Relaxed crystal structures

Y4AgGa3 (P63/mmc), relaxed in r2SCAN:
{"group": "P6_3/mmc", "cell": {"a": 4.64, "c": 21.867}, "sites": [["Y", "4e", 0, 0, 0.1695], ["Y", "4f", "1/3", "2/3", 0.5534], ["Ag", "2c", "1/3", "2/3", 0.25], ["Ga", "2d", "1/3", "2/3", 0.75], ["Ga", "4f", "1/3", "2/3", 0.1003]]}

Y4AgGa3 (Amm2), relaxed in r2SCAN:
{"group": "Amm2", "cell": {"a": 8.571, "b": 4.083, "c": 11.031}, "sites": [["Y", "2a", 0, 0, 0.138], ["Y", "2b", 0.5, 0, 0.1442], ["Y", "4c", 0.256, 0, 0.8562], ["Ag", "2a", 0, 0, 0.4227], ["Ga", "2b", 0.5, 0, 0.4297], ["Ga", "4c", 0.2571, 0, 0.5758]]}

Y4AgGa3 (Imma), relaxed in r2SCAN:
{"group": "Imma", "cell": {"a": 4.348, "b": 4.043, "c": 43.991}, "sites": [["Y", "4e", 0, 0.25, 0.5342], ["Y", "4e", 0, 0.25, 0.0893], ["Y", "4e", 0, 0.25, 0.8419], ["Y", "4e", 0, 0.25, 0.2882], ["Ag", "4e", 0, 0.25, 0.7704], ["Ga", "4e", 0, 0.25, 0.0185], ["Ga", "4e", 0, 0.25, 0.6046], ["Ga", "4e", 0, 0.25, 0.3585]]}

Y4AgGa3 (Imm2), relaxed in r2SCAN:
{"group": "Imm2", "cell": {"a": 4.388, "b": 3.996, "c": 22.06}, "sites": [["Y", "2a", 0, 0, 0.568], ["Y", "2b", 0, 0.5, 0.431], ["Y", "2a", 0, 0, 0.1774], ["Y", "2b", 0, 0.5, 0.8213], ["Ag", "2a", 0, 0, 0.712], ["Ga", "2a", 0, 0, 0.0361], ["Ga", "2b", 0, 0.5, 0.9621], ["Ga", "2b", 0, 0.5, 0.2913]]}

Y4AgGa3 (P21/m), relaxed in r2SCAN:
{"group": "P2_1/m", "cell": {"a": 7.964, "b": 4.132, "c": 11.749, "beta": 91.29}, "sites": [["Y", "2e", 0.1814, 0.25, 0.0616], ["Y", "2e", 0.167, 0.25, 0.5671], ["Y", "2e", 0.6885, 0.25, 0.1841], ["Y", "2e", 0.6719, 0.25, 0.6936], ["Ag", "2e", 0.5465, 0.25, 0.4284], ["Ga", "2e", 0.0488, 0.25, 0.3127], ["Ga", "2e", 0.0291, 0.25, 0.8149], ["Ga", "2e", 0.5339, 0.25, 0.9374]]}

Y4AgGa3 (Imma), relaxed in r2SCAN:
{"group": "Imma", "cell": {"a": 4.352, "b": 4.039, "c": 220.039}, "sites": [["Y", "4e", 0, 0.25, 0.5069], ["Y", "4e", 0, 0.25, 0.0178], ["Y", "4e", 0, 0.25, 0.9684], ["Y", "4e", 0, 0.25, 0.4575], ["Y", "4e", 0, 0.25, 0.5563], ["Y", "4e", 0, 0.25, 0.0672], ["Y", "4e", 0, 0.25, 0.919], ["Y", "4e", 0, 0.25, 0.4081], ["Y", "4e", 0, 0.25, 0.6057], ["Y", "4e", 0, 0.25, 0.1166], ["Y", "4e", 0, 0.25, 0.8696], ["Y", "4e", 0, 0.25, 0.3587], ["Y", "4e", 0, 0.25, 0.6551], ["Y", "4e", 0, 0.25, 0.1661], ["Y", "4e", 0, 0.25, 0.8202], ["Y", "4e", 0, 0.25, 0.3095], ["Y", "4e", 0, 0.25, 0.2057], ["Y", "4e", 0, 0.25, 0.7167], ["Y", "4e", 0, 0.25, 0.7684], ["Y", "4e", 0, 0.25, 0.2575], ["Ag", "4e", 0, 0.25, 0.8058], ["Ag", "4e", 0, 0.25, 0.7024], ["Ag", "4e", 0, 0.25, 0.2199], ["Ag", "4e", 0, 0.25, 0.2717], ["Ag", "4e", 0, 0.25, 0.7542], ["Ga", "4e", 0, 0.25, 0.0037], ["Ga", "4e", 0, 0.25, 0.521], ["Ga", "4e", 0, 0.25, 0.4716], ["Ga", "4e", 0, 0.25, 0.9543], ["Ga", "4e", 0, 0.25, 0.0531], ["Ga", "4e", 0, 0.25, 0.5704], ["Ga", "4e", 0, 0.25, 0.4222], ["Ga", "4e", 0, 0.25, 0.9049], ["Ga", "4e", 0, 0.25, 0.1025], ["Ga", "4e", 0, 0.25, 0.6198], ["Ga", "4e", 0, 0.25, 0.3728], ["Ga", "4e", 0, 0.25, 0.8554], ["Ga", "4e", 0, 0.25, 0.1519], ["Ga", "4e", 0, 0.25, 0.6692], ["Ga", "4e", 0, 0.25, 0.3235]]}

Y4AgGa3 (C2/m), relaxed in r2SCAN:
{"group": "C2/m", "cell": {"a": 22.489, "b": 4.366, "c": 8.015, "beta": 100.26}, "sites": [["Y", "4i", 0.5674, 0, 0.1592], ["Y", "4i", 0.5692, 0, 0.6593], ["Y", "4i", 0.1778, 0, 0.9682], ["Y", "4i", 0.1775, 0, 0.4598], ["Ag", "4i", 0.7132, 0, 0.2319], ["Ga", "4i", 0.7076, 0, 0.7287], ["Ga", "4i", 0.0371, 0, 0.894], ["Ga", "4i", 0.0365, 0, 0.3927]]}

Y4AgGa3 (P-1), relaxed in r2SCAN:
{"group": "P-1", "cell": {"a": 5.941, "b": 5.942, "c": 11.395, "alpha": 91.53, "beta": 74.44, "gamma": 94.17}, "sites": [["Y", "2i", 0.303, 0.8768, 0.1356], ["Y", "2i", 0.8036, 0.379, 0.1395], ["Y", "2i", 0.7019, 0.8812, 0.3544], ["Y", "2i", 0.1921, 0.3708, 0.3538], ["Ag", "2i", 0.1718, 0.8668, 0.4223], ["Ga", "2i", 0.656, 0.3825, 0.4226], ["Ga", "2i", 0.8363, 0.8767, 0.0736], ["Ga", "2i", 0.3373, 0.3762, 0.0731]]}

Y2AgGa (P21/m), relaxed in r2SCAN:
{"group": "P2_1/m", "cell": {"a": 5.953, "b": 4.472, "c": 7.774, "beta": 109.45}, "sites": [["Y", "2e", 0.2806, 0.25, 0.0678], ["Y", "2e", 0.2887, 0.25, 0.5766], ["Ag", "2e", 0.8531, 0.25, 0.2135], ["Ga", "2e", 0.8353, 0.25, 0.7079]]}

Y4AgGa3 (P-1), relaxed in r2SCAN:
{"group": "P-1", "cell": {"a": 5.86, "b": 5.953, "c": 34.506, "alpha": 94, "beta": 92.22, "gamma": 105.11}, "sites": [["Y", "2i", 0.0285, 0.1083, 0.1591], ["Y", "2i", 0.0394, 0.3974, 0.657], ["Y", "2i", 0.1286, 0.1508, 0.4261], ["Y", "2i", 0.1346, 0.5225, 0.9231], ["Y", "2i", 0.1968, 0.6542, 0.2419], ["Y", "2i", 0.2079, 0.9457, 0.74], ["Y", "2i", 0.2971, 0.6991, 0.5092], ["Y", "2i", 0.3055, 0.2208, 0.009], ["Y", "2i", 0.3658, 0.2048, 0.3247], ["Y", "2i", 0.3696, 0.4916, 0.8227], ["Y", "2i", 0.4625, 0.9113, 0.0944], ["Y", "2i", 0.4654, 0.2476, 0.5922], ["Ag", "2i", 0.029, 0.0085, 0.9325], ["Ag", "2i", 0.1865, 0.7001, 0.0142], ["Ag", "2i", 0.3472, 0.3886, 0.0969], ["Ga", "2i", 0.0087, 0.6212, 0.4315], ["Ga", "2i", 0.1475, 0.6347, 0.1536], ["Ga", "2i", 0.1598, 0.9272, 0.6516], ["Ga", "2i", 0.177, 0.1698, 0.5146], ["Ga", "2i", 0.3182, 0.1843, 0.236], ["Ga", "2i", 0.3281, 0.4748, 0.7347], ["Ga", "2i", 0.3455, 0.7181, 0.5977], ["Ga", "2i", 0.4858, 0.7341, 0.3193], ["Ga", "2i", 0.4973, 0.0249, 0.8177]]}
